Relaxed crystal structures

Hg3SeS2 (Imm2), relaxed in r2SCAN+rVV10:
{"group": "Imm2", "cell": {"a": 4.223, "b": 12.683, "c": 5.979}, "sites": [["Hg", "2a", 0, 0, 0], ["Hg", "4d", 0, 0.3279, -0.0223], ["S", "4d", 0, 0.1678, 0.236], ["Se", "2b", 0, 0.5, 0.2323]]}

HgSe (F-43m), relaxed in PBEsol:
{"group": "F-43m", "cell": {"a": 6.133}, "sites": [["Hg", "4a", 0, 0, 0], ["Se", "4c", 0.25, 0.25, 0.25]]}
